Relaxed surfaces of N7Ti4Ge2 (R-3m)

Miller indices refer to the conventional cell with roughly a = 3.0 Å, c = 51.6 Å. A slab's termination, or an adsorbate's site, needn't be the most stable one. Unless it was free, the lattice is the bulk crystal's, which may come from another functional.

A (0001) slab (2 Ge, 7 N and 4 Ti atoms), relaxed in r2SCAN+rVV10:
13
Lattice="3.0193 0 0 -1.5097 2.6148 0 0 0 29.0574" pbc="T T F"
N 0 0 7.343
Ge 1.51 0.872 7.944
N 1.51 0.872 9.802
Ti 0 0 10.879
N 0 1.743 12.104
Ti 1.51 0.872 13.314
N 0 0 14.529
Ti 0 1.743 15.743
N 1.51 0.872 16.953
Ti 0 0 18.178
N 0 1.743 19.256
Ge 0 1.743 21.113
N 0 0 21.714
